Relaxed surfaces of NbNOF6 (P-1)

Miller indices refer to the conventional cell with roughly a = 6.7 Å, b = 7.0 Å, c = 6.7 Å, alpha = 62.5°, beta = 63.4°, gamma = 61.1°. A slab's termination, or an adsorbate's site, needn't be the most stable one. Unless it was free, the lattice is the bulk crystal's, which may come from another functional.

A (1-10) slab (48 F, 8 N, 8 Nb and 8 O atoms), relaxed in r2SCAN+rVV10 with the first 30 atoms held:
72
Lattice="6.7254 0 0 -0.4475 10.0691 0 0 0 28.7989" pbc="T T F"
F 1.746 3.725 11.73
F 3.457 1.569 11.907
O 6.132 2.186 12.22
N 5.711 7.477 12.385
Nb 2.967 4.886 12.644
F 4.633 9.61 12.628
Nb 2.743 9.921 12.644
F 1.301 0.163 12.661
N 0.223 2.296 12.904
O -0.199 7.586 13.069
F 2.476 8.204 13.381
F 1.499 5.66 13.547
F 4.188 6.047 13.558
F 3.112 3.579 14.028
F 3.303 0.629 14.389
F 6.045 3.961 14.41
F 6.236 1.01 14.771
F 4.712 8.611 15.24
F 0.676 8.999 15.252
F 6.424 6.455 15.417
O 2.374 7.073 15.73
N 2.4 2.294 15.895
F 1.322 4.427 16.138
Nb 6.157 4.738 16.154
F 4.268 5.049 16.171
Nb 5.934 9.772 16.154
N 3.19 7.182 16.414
O 3.216 2.403 16.579
F 5.891 3.021 16.891
F 0.877 0.864 17.069
F 6.269 4.4 7.387
F 6.57 1.197 7.714
F 5.126 8.81 8.23
F 1.201 9.404 8.295
F 0.352 6.745 8.451
O 2.795 7.439 8.709
N 2.559 2.56 9.044
F 1.687 4.595 9.07
Nb -0.204 5.068 9.111
F 4.66 5.544 9.093
Nb -0.4 10.017 9.09
N 3.546 7.534 9.468
O 3.447 2.641 9.644
F 6.21 3.358 9.848
F 5.306 0.73 10.009
F 1.187 1.191 10.087
F -0.251 8.731 10.51
F -0.134 5.811 10.887
F 2.627 9.16 10.894
F 2.801 6.185 11.254
F 4.421 4.114 11.72
F 4.927 0.475 17.079
F 6.099 8.474 17.545
F 6.274 5.499 17.904
F 2.309 8.847 17.912
F 2.426 5.928 18.289
F 1.436 3.399 18.712
F 4.042 3.86 18.79
F 3.138 1.231 18.951
O 5.901 1.948 19.155
N 5.354 7.124 19.331
Nb 2.575 4.641 19.709
F 4.241 9.115 19.706
Nb 2.379 9.59 19.688
F 0.488 10.064 19.729
N 0.064 2.029 19.755
O 6.105 7.22 20.09
F 1.824 7.914 20.348
F 0.974 5.255 20.504
F 3.774 5.849 20.569
F 2.778 3.392 21.085
F 3.079 0.19 21.411

A (1-10) slab (48 F, 8 N, 8 Nb and 8 O atoms), relaxed in r2SCAN+rVV10 with the first 29 atoms held:
72
Lattice="6.7254 0 0 -0.4475 10.0691 0 0 0 28.4593" pbc="T T F"
F 4.712 8.611 11.752
F 6.424 6.455 11.929
O 2.374 7.073 12.241
N 2.4 2.294 12.406
F 1.322 4.427 12.649
Nb 6.157 4.738 12.666
F 4.268 5.049 12.682
Nb 5.934 9.772 12.666
N 3.19 7.182 12.925
O 3.216 2.403 13.09
F 5.891 3.021 13.403
F 4.914 0.477 13.568
F 0.877 0.864 13.58
F 6.079 8.466 14.049
F 6.269 5.515 14.41
F 2.287 8.847 14.431
F 2.478 5.896 14.792
F 1.401 3.428 15.262
F 4.09 3.816 15.273
F 3.113 1.272 15.439
O 5.788 1.89 15.751
N 5.367 7.18 15.916
Nb 2.623 4.589 16.176
F 4.289 9.313 16.159
Nb 2.399 9.624 16.176
F 0.509 9.935 16.192
N 6.604 1.999 16.435
O 6.182 7.289 16.6
F 3.844 5.751 17.09
F 2.458 9.16 7.571
F 2.786 6.064 7.81
F -0.226 6.048 7.948
F 1.657 3.691 8.347
F 4.483 4.046 8.385
F 3.491 1.59 8.483
O 6.192 2.139 8.571
N 5.884 7.187 8.718
Nb 2.974 4.83 9.185
F 4.628 9.73 9.167
Nb 2.751 9.955 9.225
F 1.298 0.298 9.269
N 0.238 2.273 9.305
O -0.152 7.649 9.465
F 2.535 8.274 10.076
F 1.567 5.621 10.198
F 4.153 5.972 10.163
F 3.064 3.493 10.615
F 3.244 0.676 11.026
F 6.026 3.942 10.971
F 6.246 1.009 11.327
F 0.716 8.971 11.899
F 2.093 7.921 17.038
F 1.2 5.279 17.245
F 2.87 3.24 17.552
F 2.982 0.271 17.967
F 5.706 3.46 18.177
F 6.142 0.54 18.79
N 2.222 2.011 19.182
F 6.086 6.057 19.24
N 1.707 7.636 19.226
O 2.343 6.787 19.502
O 3.023 2.142 19.887
F 0.981 3.912 19.872
Nb 5.851 4.324 19.857
F 3.979 4.455 19.966
F 5.601 2.349 20.538
F 3.687 9.993 20.456
Nb 5.975 0.28 20.658
F 5.962 8.549 20.685
F 1.08 0.748 20.849
F 5.983 4.718 21.67
F 5.715 0.594 22.469

A (101) slab (72 F, 12 N, 12 Nb and 12 O atoms), relaxed in r2SCAN+rVV10 with the first 44 atoms held:
108
Lattice="7.0938 0 0 -0.1579 14.1619 0 0 0 30.0254" pbc="T T F"
O 3.347 0.244 12.122
N 0.123 3.775 12.108
O 3.268 7.325 12.122
N 0.044 10.856 12.108
N 3.328 0.121 13.185
O 0.105 3.653 13.171
N 3.249 7.202 13.185
O 0.026 10.734 13.171
F 2.846 4.858 13.468
F 2.767 11.939 13.468
F 5.699 0.098 13.671
F 1.168 1.034 13.705
F 5.62 7.179 13.671
F 1.089 8.115 13.705
F 3.744 2.325 13.969
F 3.665 9.406 13.969
F 5.209 4.484 14.645
F 5.13 11.565 14.645
F 0.542 5.698 14.731
F 0.463 12.779 14.731
Nb 7.038 0.356 15.013
Nb 3.452 3.896 15.013
Nb 6.959 7.437 15.013
Nb 3.373 10.977 15.013
F 6.361 2.095 15.294
F 6.282 9.176 15.294
F 1.694 3.309 15.38
F 1.616 10.39 15.38
F 3.159 5.468 16.056
F 3.08 12.549 16.056
F 5.735 6.759 16.321
F 5.656 13.84 16.321
F 1.283 0.614 16.354
F 1.204 7.695 16.354
F 4.057 2.935 16.557
F 3.978 10.016 16.557
N 3.654 0.591 16.84
N 3.575 7.672 16.84
O 6.798 4.14 16.854
O 6.719 11.221 16.854
O 3.635 0.468 17.903
N 6.78 4.018 17.917
O 3.556 7.549 17.903
N 6.701 11.099 17.917
O 6.985 3.514 7.567
O 6.906 10.591 7.565
N 6.959 3.474 8.641
N 6.879 10.549 8.639
F 6.577 1.121 8.752
F 6.495 8.202 8.755
F 2.175 3.294 8.923
F 4.746 4.086 8.905
F 2.097 10.378 8.921
F 4.667 11.167 8.903
F 0.159 5.65 9.095
F 0.08 12.728 9.095
F 1.729 0.613 10.063
F 4.163 1.802 10.092
F 1.65 7.695 10.066
F 4.084 8.885 10.092
Nb 7.044 0.064 10.287
Nb 3.514 3.553 10.291
Nb 6.964 7.145 10.291
Nb 3.435 10.636 10.289
F 2.826 5.28 10.55
F 2.748 12.364 10.549
F 5.234 6.492 10.617
F 5.155 13.573 10.614
F 6.705 1.587 11.376
F 6.625 8.668 11.379
F 2.265 2.893 11.583
F 4.862 3.871 11.602
F 2.187 9.977 11.581
F 4.784 10.955 11.6
F 0.464 6.079 11.773
F 0.385 13.161 11.771
F 6.438 1.714 18.252
F 6.359 8.794 18.254
F 2.041 3.923 18.424
F 4.638 4.899 18.444
F 1.962 11.002 18.425
F 4.558 11.98 18.443
F 0.198 6.206 18.649
F 0.119 13.287 18.647
F 1.668 1.302 19.407
F 1.59 8.382 19.409
F 4.076 2.513 19.476
F 3.997 9.592 19.476
Nb 7.032 0.649 19.735
Nb 3.389 4.24 19.735
Nb 6.954 7.729 19.737
Nb 3.311 11.32 19.735
F 2.741 5.991 19.933
F 2.661 13.071 19.934
F 5.253 0.099 19.96
F 5.174 7.18 19.963
F 6.743 2.146 20.928
F 6.667 9.227 20.929
F 2.156 3.709 21.12
F 4.727 4.499 21.104
F 2.079 10.788 21.122
F 4.649 11.578 21.103
F 0.328 6.673 21.273
F 0.25 13.755 21.271
N 7.036 4.322 21.385
N 6.965 11.405 21.384
O 7.011 4.28 22.459
O 6.936 11.365 22.459

A (112) slab (48 F, 8 N, 8 Nb and 8 O atoms), relaxed in r2SCAN+rVV10 with the first 30 atoms held:
72
Lattice="7.0348 0 0 0.4029 10.071 0 0 0 28.5866" pbc="T T F"
N 0.174 2.76 12.1
O 0.539 7.524 12.278
F 2.935 8.555 12.311
F 5.458 9.387 12.381
F 4.983 6.447 12.459
Nb 3.353 0.156 12.616
Nb 3.554 5.192 12.616
F 2.126 3.936 12.773
F 1.65 0.996 12.851
F 4.174 1.828 12.921
O 6.57 2.859 12.954
N 6.935 7.623 13.131
F 2.751 6.33 13.932
F 4.494 4.315 14
F 7.14 5.434 14.1
F 3.852 9.828 14.487
F 6.095 0.876 14.587
F 1.206 8.932 14.654
N 4.057 7.64 15.455
O 4.019 2.333 15.633
F 6.415 3.364 15.666
F 1.904 4.195 15.736
F 1.429 1.256 15.814
Nb 0 0 15.971
Nb 0.201 5.036 15.971
F 6.009 8.815 16.128
F 5.534 5.876 16.206
F 1.022 6.707 16.276
O 3.419 7.738 16.309
N 3.381 2.431 16.486
F 6.868 5.814 7.354
F 5.684 1.073 7.939
F 1.193 9.401 8.139
F 5.944 3.763 8.821
F 1.577 4.499 8.944
N 3.951 7.877 8.889
O 3.658 2.653 8.962
F 1.072 1.684 9.217
Nb 6.919 5.343 9.159
Nb 6.745 0.335 9.305
F 5.183 6.201 9.474
F 5.743 9.086 9.455
F 0.679 7.005 9.59
O 3.237 8.025 9.677
N 3.072 2.724 9.856
F 5.9 1.515 10.582
F 3.257 0.534 10.728
F 0.914 9.553 10.792
F 6.997 4.863 11.03
F 2.62 6.061 11.223
F 4.352 4.05 11.295
F 6.237 1.141 17.291
F 1.338 9.201 17.364
F 3.592 0.329 17.556
F 3.043 5.709 17.794
F 0.297 4.657 17.859
F 4.69 3.676 18.004
N 0.482 2.467 18.73
O 0.72 7.238 18.909
F 3.278 8.258 18.997
F 5.249 6.177 19.132
F 5.809 9.062 19.113
Nb 3.844 4.856 19.281
F 2.483 3.508 19.37
Nb 4.073 9.919 19.428
F 1.977 0.693 19.642
O 6.931 2.539 19.625
N 7.041 7.386 19.698
F 4.645 1.428 19.766
F 2.764 5.861 20.448
F 4.905 4.118 20.648
F 4.124 9.448 21.233

A (011) slab (72 F, 12 N, 12 Nb and 12 O atoms), relaxed in r2SCAN+rVV10 with the first 44 atoms held:
108
Lattice="7.1303 0 0 0.8064 13.3918 0 0 0 29.6149" pbc="T T F"
N 6.836 3.768 12.12
N 7.24 10.464 12.12
O 0.354 2.929 12.268
O 0.758 9.625 12.268
O 3.269 0.593 12.369
O 3.672 7.289 12.369
N 4.321 6.45 12.517
N 4.724 13.146 12.517
F 2.803 3.184 13.14
F 3.206 9.88 13.14
F 5.864 0.844 13.408
F 6.268 7.539 13.408
F 0.607 5.318 13.745
F 1.011 12.014 13.745
F 5.324 3.584 13.943
F 5.727 10.28 13.943
F 1.34 1.07 14.059
F 1.743 7.765 14.059
F 3.433 5.401 14.479
F 3.836 12.097 14.479
Nb 6.987 0.174 14.807
Nb 3.624 3.522 14.807
Nb 7.39 6.87 14.807
Nb 4.027 10.218 14.807
F 3.814 1.643 15.136
F 4.217 8.339 15.136
F 5.907 5.975 15.556
F 6.31 12.67 15.556
F 1.923 3.46 15.672
F 2.326 10.156 15.672
F 6.64 1.726 15.87
F 7.043 8.422 15.87
F 1.383 6.201 16.207
F 1.786 12.897 16.207
F 4.444 3.86 16.475
F 4.847 10.556 16.475
N 2.927 0.594 17.098
N 3.33 7.29 17.098
O 3.978 6.451 17.246
O 4.381 13.147 17.246
O 6.893 4.115 17.347
O 7.296 10.811 17.347
N 0.411 3.276 17.495
N 0.814 9.972 17.495
O 7.055 3.49 7.057
O 7.458 10.186 7.057
N 7.135 3.781 8.093
F 7.098 5.979 8.103
N 7.538 10.477 8.093
F 7.501 12.675 8.103
F 2.448 3.949 8.404
F 2.852 10.645 8.404
F 4.152 1.874 8.658
F 5.117 4.288 8.745
F 4.555 8.57 8.658
F 5.52 10.983 8.745
F 1.846 0.033 9.144
F 2.249 6.729 9.144
F 6.947 1.771 9.24
F 7.351 8.467 9.24
Nb 3.713 3.359 9.711
Nb 4.116 10.055 9.711
Nb 0.512 6.676 9.831
Nb 0.915 13.372 9.831
F 0.668 4.84 10.397
F 1.071 11.536 10.397
F 5.871 6.643 10.541
F 6.274 13.338 10.541
F 2.324 2.441 10.577
F 2.727 9.137 10.577
F 3.519 4.913 10.815
F 3.922 11.609 10.815
F 4.977 2.756 11.03
F 5.38 9.452 11.03
F 0.775 0.465 11.518
F 1.178 7.161 11.518
F 6.472 6.579 18.097
F 6.875 13.275 18.097
F 2.271 4.288 18.585
F 2.674 10.984 18.585
F 3.729 2.131 18.8
F 4.132 8.827 18.8
F 4.924 4.603 19.038
F 5.327 11.299 19.038
F 1.376 0.402 19.074
F 1.779 7.097 19.074
F 6.579 2.204 19.218
F 6.982 8.9 19.218
Nb 6.735 0.368 19.784
Nb 7.138 7.064 19.784
Nb 3.535 3.685 19.904
Nb 3.938 10.381 19.904
F 7.43 5.273 20.374
F 7.833 11.969 20.374
F 4.998 0.315 20.471
F 5.401 7.011 20.471
F 2.13 2.757 20.87
F 2.533 9.452 20.87
F 3.096 5.17 20.957
F 3.499 11.866 20.957
F 4.799 3.095 21.211
F 5.202 9.791 21.211
F 0.15 1.065 21.512
N 7.243 3.263 21.521
F 0.553 7.761 21.512
N 7.646 9.959 21.521
O 7.323 3.554 22.558
O 7.726 10.25 22.558
